Relaxed surfaces of Ti3Pd23Mg2 (R-3m)

Miller indices refer to the conventional cell with roughly a = 5.5 Å, c = 47.3 Å. A slab's termination, or an adsorbate's site, needn't be the most stable one. Unless it was free, the lattice is the bulk crystal's, which may come from another functional.

A (0001) slab (2 Mg, 23 Pd and 3 Ti atoms), relaxed in RPBE:
28
Lattice="5.6304 0 0 -2.8152 4.8761 0 0 0 28.4262" pbc="T T F"
Pd 0 0 7.381
Pd 2.815 0.003 7.359
Pd 1.41 2.437 7.359
Pd 4.22 2.437 7.359
Mg 0 3.251 9.583
Pd 1.416 0.818 9.704
Pd 4.214 0.818 9.704
Pd 2.815 3.241 9.704
Ti 2.815 1.625 11.826
Pd 0 1.607 11.98
Pd -1.423 4.073 11.98
Pd 1.423 4.073 11.98
Ti 0 0 14.213
Pd 2.815 0 14.213
Pd -1.408 2.438 14.213
Pd 1.408 2.438 14.213
Pd 1.392 0.804 16.446
Pd 4.239 0.804 16.446
Pd 2.815 3.269 16.446
Ti 0 3.251 16.6
Pd 0 1.635 18.722
Pd -1.399 4.058 18.722
Pd 1.399 4.058 18.722
Mg 2.815 1.625 18.843
Pd 0 0 21.045
Pd -1.405 2.44 21.067
Pd 1.405 2.44 21.067
Pd 0 4.873 21.067

A (0001) slab with H added as an adsorbate (1 H, 6 Mg, 69 Pd and 9 Ti atoms), relaxed in RPBE with the first 48 atoms held:
85
Lattice="0 9.7522 0 -8.4457 4.8761 0 0 0 28.4262" pbc="T T F"
Pd 0 0 6.131
Pd -4.22 2.437 6.109
Pd -1.41 2.437 6.109
Pd -5.63 4.879 6.109
Pd -2.815 4.876 6.131
Pd 0 4.879 6.109
Pd -7.035 7.313 6.109
Pd -4.225 7.313 6.109
Pd -1.405 7.313 6.109
Pd -5.63 9.752 6.131
Pd -2.815 9.755 6.109
Pd -7.041 12.189 6.109
Mg -5.63 3.251 8.333
Mg 0 3.251 8.333
Mg -2.815 8.127 8.333
Pd -1.416 0.818 8.454
Pd -2.815 3.241 8.454
Pd -7.029 5.694 8.454
Pd -4.232 5.694 8.454
Pd -1.399 5.694 8.454
Pd -5.63 8.117 8.454
Pd 0 8.117 8.454
Pd -7.047 10.57 8.454
Pd -4.214 10.57 8.454
Ti -2.815 1.625 10.576
Ti -5.63 6.501 10.576
Ti 0 6.501 10.576
Pd 0 1.607 10.73
Pd -7.054 4.073 10.73
Pd -4.207 4.073 10.73
Pd -1.423 4.073 10.73
Pd -2.815 6.483 10.73
Pd -7.022 8.949 10.73
Pd -4.239 8.949 10.73
Pd -1.392 8.949 10.73
Pd -5.63 11.359 10.73
Ti 0 0 12.963
Pd -4.223 2.438 12.963
Pd -1.408 2.438 12.963
Pd -5.63 4.876 12.963
Ti -2.815 4.876 12.963
Pd 0 4.876 12.963
Pd -7.038 7.314 12.963
Pd -4.223 7.314 12.963
Pd -1.408 7.314 12.963
Ti -5.63 9.752 12.963
Pd -2.815 9.752 12.963
Pd -7.038 12.19 12.963
Pd -1.388 0.803 15.199
Pd -2.813 3.27 15.189
Pd -7.051 5.682 15.201
Pd -4.206 5.68 15.195
Pd -1.424 5.681 15.193
Pd -5.63 8.146 15.195
Pd -7.021 10.557 15.189
Pd -4.238 10.554 15.193
Pd -8.445 13.025 15.199
Ti 0.001 3.249 15.344
Ti -5.631 3.252 15.344
Ti -2.827 8.12 15.334
Pd -7.021 4.059 17.476
Pd -4.227 4.057 17.464
Pd -1.399 4.06 17.463
Pd -8.441 6.518 17.476
Pd -2.813 6.516 17.466
Pd -7.046 8.939 17.464
Pd -4.209 8.934 17.466
Pd -1.414 8.936 17.465
Pd -5.629 11.386 17.463
Mg -2.814 1.625 17.578
Mg -5.628 6.503 17.598
Mg 0 6.503 17.578
Pd -1.432 2.444 19.801
Pd -5.608 4.855 19.843
Pd -2.821 4.874 19.78
Pd -0.011 4.871 19.797
Pd -7.045 7.344 19.843
Pd -4.208 7.322 19.809
Pd -1.414 7.308 19.802
Pd -5.635 9.749 19.78
Pd -2.823 9.75 19.802
Pd -0.036 9.732 19.802
Pd -7.045 12.167 19.801
Pd -4.232 12.183 19.797
H -7.063 5.674 20.545

A (0001) slab with H added as an adsorbate (1 H, 6 Mg, 69 Pd and 9 Ti atoms), relaxed in RPBE with the first 48 atoms held:
85
Lattice="0 9.7522 0 -8.4457 4.8761 0 0 0 28.4262" pbc="T T F"
Pd 0 0 6.131
Pd -4.22 2.437 6.109
Pd -1.41 2.437 6.109
Pd -5.63 4.879 6.109
Pd -2.815 4.876 6.131
Pd 0 4.879 6.109
Pd -7.035 7.313 6.109
Pd -4.225 7.313 6.109
Pd -1.405 7.313 6.109
Pd -5.63 9.752 6.131
Pd -2.815 9.755 6.109
Pd -7.041 12.189 6.109
Mg -5.63 3.251 8.333
Mg 0 3.251 8.333
Mg -2.815 8.127 8.333
Pd -1.416 0.818 8.454
Pd -2.815 3.241 8.454
Pd -7.029 5.694 8.454
Pd -4.232 5.694 8.454
Pd -1.399 5.694 8.454
Pd -5.63 8.117 8.454
Pd 0 8.117 8.454
Pd -7.047 10.57 8.454
Pd -4.214 10.57 8.454
Ti -2.815 1.625 10.576
Ti -5.63 6.501 10.576
Ti 0 6.501 10.576
Pd 0 1.607 10.73
Pd -7.054 4.073 10.73
Pd -4.207 4.073 10.73
Pd -1.423 4.073 10.73
Pd -2.815 6.483 10.73
Pd -7.022 8.949 10.73
Pd -4.239 8.949 10.73
Pd -1.392 8.949 10.73
Pd -5.63 11.359 10.73
Ti 0 0 12.963
Pd -4.223 2.438 12.963
Pd -1.408 2.438 12.963
Pd -5.63 4.876 12.963
Ti -2.815 4.876 12.963
Pd 0 4.876 12.963
Pd -7.038 7.314 12.963
Pd -4.223 7.314 12.963
Pd -1.408 7.314 12.963
Ti -5.63 9.752 12.963
Pd -2.815 9.752 12.963
Pd -7.038 12.19 12.963
Pd -1.391 0.803 15.195
Pd -2.815 3.27 15.192
Pd -7.054 5.679 15.199
Pd -4.207 5.679 15.194
Pd -1.424 5.68 15.194
Pd -5.631 8.146 15.194
Pd -7.022 10.556 15.194
Pd -4.239 10.555 15.192
Pd -8.445 13.022 15.199
Ti -5.631 3.251 15.347
Ti -0.001 3.254 15.34
Ti -2.819 8.126 15.34
Pd -7.024 4.056 17.478
Pd -4.229 4.057 17.466
Pd -1.401 4.056 17.465
Pd -8.443 6.514 17.465
Pd -2.819 6.513 17.463
Pd -7.049 8.937 17.463
Pd -4.213 8.937 17.465
Pd -1.417 8.931 17.465
Pd -5.628 11.387 17.466
Mg -2.812 1.623 17.579
Mg -5.632 6.502 17.579
Mg -0.001 6.502 17.579
Pd -0.04 0.023 19.804
Pd -4.208 2.43 19.8
Pd -1.411 2.446 19.804
Pd -5.597 4.889 19.846
Pd -2.815 4.879 19.781
Pd -0.005 4.878 19.796
Pd -7.044 7.334 19.799
Pd -4.227 7.318 19.796
Pd -1.428 7.31 19.799
Pd -5.633 9.75 19.781
Pd -2.824 9.751 19.804
Pd -7.032 12.155 19.846
H -7.085 4.091 20.526

A (0001) slab with H added as an adsorbate (1 H, 6 Mg, 69 Pd and 9 Ti atoms), relaxed in RPBE with the first 48 atoms held:
85
Lattice="0 9.7522 0 -8.4457 4.8761 0 0 0 28.4262" pbc="T T F"
Pd 0 0 6.131
Pd -4.22 2.437 6.109
Pd -1.41 2.437 6.109
Pd -5.63 4.879 6.109
Pd -2.815 4.876 6.131
Pd 0 4.879 6.109
Pd -7.035 7.313 6.109
Pd -4.225 7.313 6.109
Pd -1.405 7.313 6.109
Pd -5.63 9.752 6.131
Pd -2.815 9.755 6.109
Pd -7.041 12.189 6.109
Mg -5.63 3.251 8.333
Mg 0 3.251 8.333
Mg -2.815 8.127 8.333
Pd -1.416 0.818 8.454
Pd -2.815 3.241 8.454
Pd -7.029 5.694 8.454
Pd -4.232 5.694 8.454
Pd -1.399 5.694 8.454
Pd -5.63 8.117 8.454
Pd 0 8.117 8.454
Pd -7.047 10.57 8.454
Pd -4.214 10.57 8.454
Ti -2.815 1.625 10.576
Ti -5.63 6.501 10.576
Ti 0 6.501 10.576
Pd 0 1.607 10.73
Pd -7.054 4.073 10.73
Pd -4.207 4.073 10.73
Pd -1.423 4.073 10.73
Pd -2.815 6.483 10.73
Pd -7.022 8.949 10.73
Pd -4.239 8.949 10.73
Pd -1.392 8.949 10.73
Pd -5.63 11.359 10.73
Ti 0 0 12.963
Pd -4.223 2.438 12.963
Pd -1.408 2.438 12.963
Pd -5.63 4.876 12.963
Ti -2.815 4.876 12.963
Pd 0 4.876 12.963
Pd -7.038 7.314 12.963
Pd -4.223 7.314 12.963
Pd -1.408 7.314 12.963
Ti -5.63 9.752 12.963
Pd -2.815 9.752 12.963
Pd -7.038 12.19 12.963
Pd -1.394 0.805 15.201
Pd -2.815 3.267 15.201
Pd -7.056 5.68 15.195
Pd -4.206 5.678 15.195
Pd -1.424 5.678 15.195
Pd -5.629 8.147 15.195
Pd -0.001 8.147 15.195
Pd -7.02 10.556 15.195
Pd -4.236 10.557 15.201
Ti -5.627 3.249 15.347
Ti -0.004 3.249 15.347
Ti -2.815 8.131 15.347
Pd 0.001 1.635 17.473
Pd -7.029 4.058 17.468
Pd -4.231 4.059 17.473
Pd -1.399 4.059 17.473
Pd -2.815 6.512 17.468
Pd -7.047 8.934 17.468
Pd -4.215 8.934 17.473
Pd -1.415 8.934 17.473
Pd -5.631 11.387 17.473
Mg -2.815 1.625 17.622
Mg -5.63 6.501 17.582
Mg 0 6.501 17.582
Pd -8.429 4.866 19.785
Pd -5.631 4.879 19.809
Pd -2.815 4.895 19.785
Pd -7.035 7.313 19.809
Pd -4.225 7.312 19.809
Pd -1.405 7.312 19.809
Pd -5.647 9.743 19.785
Pd -8.445 9.755 19.809
Pd -7.041 12.19 19.809
Pd -4.264 2.462 19.86
Pd -1.367 2.462 19.86
Pd -2.815 9.705 19.86
H -2.815 1.625 20.503

A (0001) slab with H added as an adsorbate (1 H, 6 Mg, 69 Pd and 9 Ti atoms), relaxed in RPBE with the first 48 atoms held:
85
Lattice="0 9.7522 0 -8.4457 4.8761 0 0 0 28.4262" pbc="T T F"
Pd 0 0 6.131
Pd -4.22 2.437 6.109
Pd -1.41 2.437 6.109
Pd -5.63 4.879 6.109
Pd -2.815 4.876 6.131
Pd 0 4.879 6.109
Pd -7.035 7.313 6.109
Pd -4.225 7.313 6.109
Pd -1.405 7.313 6.109
Pd -5.63 9.752 6.131
Pd -2.815 9.755 6.109
Pd -7.041 12.189 6.109
Mg -5.63 3.251 8.333
Mg 0 3.251 8.333
Mg -2.815 8.127 8.333
Pd -1.416 0.818 8.454
Pd -2.815 3.241 8.454
Pd -7.029 5.694 8.454
Pd -4.232 5.694 8.454
Pd -1.399 5.694 8.454
Pd -5.63 8.117 8.454
Pd 0 8.117 8.454
Pd -7.047 10.57 8.454
Pd -4.214 10.57 8.454
Ti -2.815 1.625 10.576
Ti -5.63 6.501 10.576
Ti 0 6.501 10.576
Pd 0 1.607 10.73
Pd -7.054 4.073 10.73
Pd -4.207 4.073 10.73
Pd -1.423 4.073 10.73
Pd -2.815 6.483 10.73
Pd -7.022 8.949 10.73
Pd -4.239 8.949 10.73
Pd -1.392 8.949 10.73
Pd -5.63 11.359 10.73
Ti 0 0 12.963
Pd -4.223 2.438 12.963
Pd -1.408 2.438 12.963
Pd -5.63 4.876 12.963
Ti -2.815 4.876 12.963
Pd 0 4.876 12.963
Pd -7.038 7.314 12.963
Pd -4.223 7.314 12.963
Pd -1.408 7.314 12.963
Ti -5.63 9.752 12.963
Pd -2.815 9.752 12.963
Pd -7.038 12.19 12.963
Pd -1.391 0.803 15.202
Pd -2.817 3.27 15.191
Pd -7.055 5.679 15.202
Pd -4.206 5.68 15.191
Pd -1.423 5.678 15.191
Pd -5.629 8.146 15.191
Pd 0 8.146 15.202
Pd -7.022 10.554 15.191
Pd -4.24 10.557 15.191
Ti -5.621 3.245 15.314
Ti 0 3.261 15.314
Ti -2.824 8.122 15.314
Pd 0 1.647 17.47
Pd -7.019 4.053 17.47
Pd -4.238 4.061 17.461
Pd -1.398 4.052 17.461
Pd -2.81 6.516 17.461
Pd -7.048 8.928 17.461
Pd -4.208 8.937 17.461
Pd -1.426 8.929 17.47
Pd -5.636 11.392 17.461
Mg -2.819 1.627 17.583
Mg -5.627 6.504 17.583
Mg 0 6.497 17.583
Pd 0 0 19.791
Pd -4.224 2.438 19.793
Pd -1.407 2.443 19.805
Pd -5.627 4.873 19.805
Pd -2.815 4.876 19.773
Pd 0 4.875 19.793
Pd -7.039 7.319 19.805
Pd -4.222 7.315 19.793
Pd -1.412 7.312 19.805
Pd -2.819 9.749 19.805
Pd -5.63 9.752 19.773
Pd -7.034 12.188 19.805
H 0 0 21.337

A (0001) slab with OH added as an adsorbate (1 H, 6 Mg, 1 O, 69 Pd and 9 Ti atoms), relaxed in RPBE with the first 48 atoms held:
86
Lattice="0 9.7522 0 -8.4457 4.8761 0 0 0 28.4262" pbc="T T F"
Pd 0 0 6.131
Pd -4.22 2.437 6.109
Pd -1.41 2.437 6.109
Pd -5.63 4.879 6.109
Pd -2.815 4.876 6.131
Pd 0 4.879 6.109
Pd -7.035 7.313 6.109
Pd -4.225 7.313 6.109
Pd -1.405 7.313 6.109
Pd -5.63 9.752 6.131
Pd -2.815 9.755 6.109
Pd -7.041 12.189 6.109
Mg -5.63 3.251 8.333
Mg 0 3.251 8.333
Mg -2.815 8.127 8.333
Pd -1.416 0.818 8.454
Pd -2.815 3.241 8.454
Pd -7.029 5.694 8.454
Pd -4.232 5.694 8.454
Pd -1.399 5.694 8.454
Pd -5.63 8.117 8.454
Pd 0 8.117 8.454
Pd -7.047 10.57 8.454
Pd -4.214 10.57 8.454
Ti -2.815 1.625 10.576
Ti -5.63 6.501 10.576
Ti 0 6.501 10.576
Pd 0 1.607 10.73
Pd -7.054 4.073 10.73
Pd -4.207 4.073 10.73
Pd -1.423 4.073 10.73
Pd -2.815 6.483 10.73
Pd -7.022 8.949 10.73
Pd -4.239 8.949 10.73
Pd -1.392 8.949 10.73
Pd -5.63 11.359 10.73
Ti 0 0 12.963
Pd -4.223 2.438 12.963
Pd -1.408 2.438 12.963
Pd -5.63 4.876 12.963
Ti -2.815 4.876 12.963
Pd 0 4.876 12.963
Pd -7.038 7.314 12.963
Pd -4.223 7.314 12.963
Pd -1.408 7.314 12.963
Ti -5.63 9.752 12.963
Pd -2.815 9.752 12.963
Pd -7.038 12.19 12.963
Pd -1.393 0.804 15.203
Pd -2.811 3.268 15.202
Pd -7.054 5.679 15.196
Pd -4.203 5.681 15.195
Pd -1.419 5.675 15.199
Pd -5.624 8.143 15.199
Pd 0 8.145 15.196
Pd -7.021 10.552 15.195
Pd -4.236 10.552 15.202
Ti -5.625 3.247 15.334
Ti -0.002 3.254 15.35
Ti -2.819 8.127 15.35
Pd -0.01 1.649 17.479
Pd -1.414 4.043 17.515
Pd -7.037 4.063 17.459
Pd -4.242 4.062 17.463
Pd -2.816 6.514 17.468
Pd -7.049 8.934 17.468
Pd -1.433 8.937 17.479
Pd -4.208 8.956 17.515
Pd -5.638 11.395 17.463
Mg -2.819 1.627 17.601
Mg -5.632 6.51 17.581
Mg -0.008 6.499 17.581
Pd -4.276 2.469 19.791
Pd -8.398 4.848 19.758
Pd -5.632 4.887 19.801
Pd -2.838 4.906 19.794
Pd -0.007 4.883 19.811
Pd -7.036 7.322 19.813
Pd -4.232 7.317 19.811
Pd -1.413 7.309 19.813
Pd -5.668 9.756 19.794
Pd -7.049 12.186 19.801
Pd -1.421 2.473 19.871
Pd -2.853 9.746 19.871
O -2.11 1.218 21.491
H -1.353 0.781 21.923

A (0001) slab with OH added as an adsorbate (1 H, 6 Mg, 1 O, 69 Pd and 9 Ti atoms), relaxed in RPBE with the first 48 atoms held:
86
Lattice="0 9.7522 0 -8.4457 4.8761 0 0 0 28.4262" pbc="T T F"
Pd 0 0 6.131
Pd -4.22 2.437 6.109
Pd -1.41 2.437 6.109
Pd -5.63 4.879 6.109
Pd -2.815 4.876 6.131
Pd 0 4.879 6.109
Pd -7.035 7.313 6.109
Pd -4.225 7.313 6.109
Pd -1.405 7.313 6.109
Pd -5.63 9.752 6.131
Pd -2.815 9.755 6.109
Pd -7.041 12.189 6.109
Mg -5.63 3.251 8.333
Mg 0 3.251 8.333
Mg -2.815 8.127 8.333
Pd -1.416 0.818 8.454
Pd -2.815 3.241 8.454
Pd -7.029 5.694 8.454
Pd -4.232 5.694 8.454
Pd -1.399 5.694 8.454
Pd -5.63 8.117 8.454
Pd 0 8.117 8.454
Pd -7.047 10.57 8.454
Pd -4.214 10.57 8.454
Ti -2.815 1.625 10.576
Ti -5.63 6.501 10.576
Ti 0 6.501 10.576
Pd 0 1.607 10.73
Pd -7.054 4.073 10.73
Pd -4.207 4.073 10.73
Pd -1.423 4.073 10.73
Pd -2.815 6.483 10.73
Pd -7.022 8.949 10.73
Pd -4.239 8.949 10.73
Pd -1.392 8.949 10.73
Pd -5.63 11.359 10.73
Ti 0 0 12.963
Pd -4.223 2.438 12.963
Pd -1.408 2.438 12.963
Pd -5.63 4.876 12.963
Ti -2.815 4.876 12.963
Pd 0 4.876 12.963
Pd -7.038 7.314 12.963
Pd -4.223 7.314 12.963
Pd -1.408 7.314 12.963
Ti -5.63 9.752 12.963
Pd -2.815 9.752 12.963
Pd -7.038 12.19 12.963
Pd -1.387 0.801 15.196
Pd -2.813 3.268 15.198
Pd -7.042 5.662 15.208
Pd -4.199 5.682 15.188
Pd -1.416 5.676 15.198
Pd -5.624 8.14 15.198
Pd -7.02 10.547 15.188
Pd -4.237 10.554 15.198
Pd -8.424 13.019 15.208
Ti -5.61 3.239 15.302
Ti -0.002 3.256 15.342
Ti -2.821 8.125 15.342
Pd -0.018 1.658 17.465
Pd -1.423 4.047 17.497
Pd -7.07 4.082 17.539
Pd -4.269 4.067 17.45
Pd -2.826 6.515 17.46
Pd -7.055 8.943 17.46
Pd -1.445 8.939 17.465
Pd -4.217 8.96 17.497
Pd -5.657 11.415 17.45
Mg -2.832 1.635 17.595
Mg -5.639 6.512 17.575
Mg -0.014 6.504 17.575
Pd -4.251 2.454 19.791
Pd -1.406 2.519 19.826
Pd -8.423 4.863 19.826
Pd -5.623 4.88 19.811
Pd -2.84 4.89 19.782
Pd -7.024 7.342 19.795
Pd -4.241 7.294 19.8
Pd -1.425 7.288 19.795
Pd -2.885 9.71 19.826
Pd -8.438 9.778 19.8
Pd -5.655 9.766 19.782
Pd -7.038 12.182 19.811
O -1.335 0.771 21.285
H -1.008 0.582 22.18

A (0001) slab with OH added as an adsorbate (1 H, 6 Mg, 1 O, 69 Pd and 9 Ti atoms), relaxed in RPBE with the first 48 atoms held:
86
Lattice="0 9.7522 0 -8.4457 4.8761 0 0 0 28.4262" pbc="T T F"
Pd 0 0 6.131
Pd -4.22 2.437 6.109
Pd -1.41 2.437 6.109
Pd -5.63 4.879 6.109
Pd -2.815 4.876 6.131
Pd 0 4.879 6.109
Pd -7.035 7.313 6.109
Pd -4.225 7.313 6.109
Pd -1.405 7.313 6.109
Pd -5.63 9.752 6.131
Pd -2.815 9.755 6.109
Pd -7.041 12.189 6.109
Mg -5.63 3.251 8.333
Mg 0 3.251 8.333
Mg -2.815 8.127 8.333
Pd -1.416 0.818 8.454
Pd -2.815 3.241 8.454
Pd -7.029 5.694 8.454
Pd -4.232 5.694 8.454
Pd -1.399 5.694 8.454
Pd -5.63 8.117 8.454
Pd 0 8.117 8.454
Pd -7.047 10.57 8.454
Pd -4.214 10.57 8.454
Ti -2.815 1.625 10.576
Ti -5.63 6.501 10.576
Ti 0 6.501 10.576
Pd 0 1.607 10.73
Pd -7.054 4.073 10.73
Pd -4.207 4.073 10.73
Pd -1.423 4.073 10.73
Pd -2.815 6.483 10.73
Pd -7.022 8.949 10.73
Pd -4.239 8.949 10.73
Pd -1.392 8.949 10.73
Pd -5.63 11.359 10.73
Ti 0 0 12.963
Pd -4.223 2.438 12.963
Pd -1.408 2.438 12.963
Pd -5.63 4.876 12.963
Ti -2.815 4.876 12.963
Pd 0 4.876 12.963
Pd -7.038 7.314 12.963
Pd -4.223 7.314 12.963
Pd -1.408 7.314 12.963
Ti -5.63 9.752 12.963
Pd -2.815 9.752 12.963
Pd -7.038 12.19 12.963
Pd -1.393 0.804 15.205
Pd -2.815 3.268 15.205
Pd -7.056 5.681 15.195
Pd -4.207 5.678 15.195
Pd -1.423 5.678 15.195
Pd -5.628 8.146 15.195
Pd -0.002 8.146 15.195
Pd -7.02 10.557 15.195
Pd -4.237 10.556 15.205
Ti -5.63 3.25 15.35
Ti -0.001 3.25 15.35
Ti -2.815 8.128 15.35
Pd -0.008 1.645 17.488
Pd -4.236 4.047 17.488
Pd -1.394 4.047 17.488
Pd -7.036 4.062 17.464
Pd -2.815 6.504 17.464
Pd -7.04 8.938 17.464
Pd -4.202 8.936 17.488
Pd -1.428 8.936 17.488
Pd -5.623 11.397 17.488
Mg -2.815 1.625 17.616
Mg -5.63 6.501 17.574
Mg 0 6.501 17.574
Pd -8.417 4.859 19.79
Pd -5.633 4.885 19.802
Pd -2.815 4.91 19.79
Pd -7.029 7.312 19.802
Pd -4.229 7.307 19.802
Pd -1.401 7.307 19.802
Pd -5.659 9.735 19.79
Pd -8.443 9.761 19.802
Pd -7.047 12.188 19.802
Pd -4.263 2.461 19.862
Pd -1.367 2.461 19.862
Pd -2.815 9.706 19.862
O -2.815 1.625 21.335
H -2.815 1.625 22.308

A (0001) slab with OH added as an adsorbate (1 H, 6 Mg, 1 O, 69 Pd and 9 Ti atoms), relaxed in RPBE with the first 48 atoms held:
86
Lattice="0 9.7522 0 -8.4457 4.8761 0 0 0 28.4262" pbc="T T F"
Pd 0 0 6.131
Pd -4.22 2.437 6.109
Pd -1.41 2.437 6.109
Pd -5.63 4.879 6.109
Pd -2.815 4.876 6.131
Pd 0 4.879 6.109
Pd -7.035 7.313 6.109
Pd -4.225 7.313 6.109
Pd -1.405 7.313 6.109
Pd -5.63 9.752 6.131
Pd -2.815 9.755 6.109
Pd -7.041 12.189 6.109
Mg -5.63 3.251 8.333
Mg 0 3.251 8.333
Mg -2.815 8.127 8.333
Pd -1.416 0.818 8.454
Pd -2.815 3.241 8.454
Pd -7.029 5.694 8.454
Pd -4.232 5.694 8.454
Pd -1.399 5.694 8.454
Pd -5.63 8.117 8.454
Pd 0 8.117 8.454
Pd -7.047 10.57 8.454
Pd -4.214 10.57 8.454
Ti -2.815 1.625 10.576
Ti -5.63 6.501 10.576
Ti 0 6.501 10.576
Pd 0 1.607 10.73
Pd -7.054 4.073 10.73
Pd -4.207 4.073 10.73
Pd -1.423 4.073 10.73
Pd -2.815 6.483 10.73
Pd -7.022 8.949 10.73
Pd -4.239 8.949 10.73
Pd -1.392 8.949 10.73
Pd -5.63 11.359 10.73
Ti 0 0 12.963
Pd -4.223 2.438 12.963
Pd -1.408 2.438 12.963
Pd -5.63 4.876 12.963
Ti -2.815 4.876 12.963
Pd 0 4.876 12.963
Pd -7.038 7.314 12.963
Pd -4.223 7.314 12.963
Pd -1.408 7.314 12.963
Ti -5.63 9.752 12.963
Pd -2.815 9.752 12.963
Pd -7.038 12.19 12.963
Pd -2.809 3.267 15.197
Pd -7.054 5.681 15.206
Pd -4.204 5.678 15.192
Pd -1.419 5.675 15.197
Pd -5.631 8.144 15.206
Pd -0.003 8.145 15.2
Pd -7.022 10.557 15.199
Pd -4.24 10.558 15.2
Pd -1.393 10.555 15.199
Ti -5.625 3.252 15.347
Ti -8.441 8.124 15.348
Ti -2.814 8.122 15.347
Pd -4.228 4.054 17.466
Pd -1.387 4.051 17.474
Pd -8.412 6.513 17.51
Pd -2.809 6.51 17.466
Pd -7.031 8.905 17.51
Pd -4.203 8.934 17.474
Pd -1.412 8.948 17.478
Pd -5.641 11.377 17.478
Pd -7.023 13.802 17.474
Mg -2.811 1.628 17.589
Mg -5.616 6.493 17.593
Mg 0 6.496 17.589
Pd -1.438 2.448 19.82
Pd -4.233 2.451 19.805
Pd -5.632 4.865 19.806
Pd -2.827 4.883 19.788
Pd -0.024 4.897 19.82
Pd -4.213 7.321 19.806
Pd -1.424 7.317 19.805
Pd -0.022 9.738 19.799
Pd -5.629 9.779 19.799
Pd -2.825 9.756 19.817
Pd -7.046 12.197 19.817
Pd -7.072 7.334 19.888
O -6.924 7.248 21.873
H -6.103 6.774 22.109
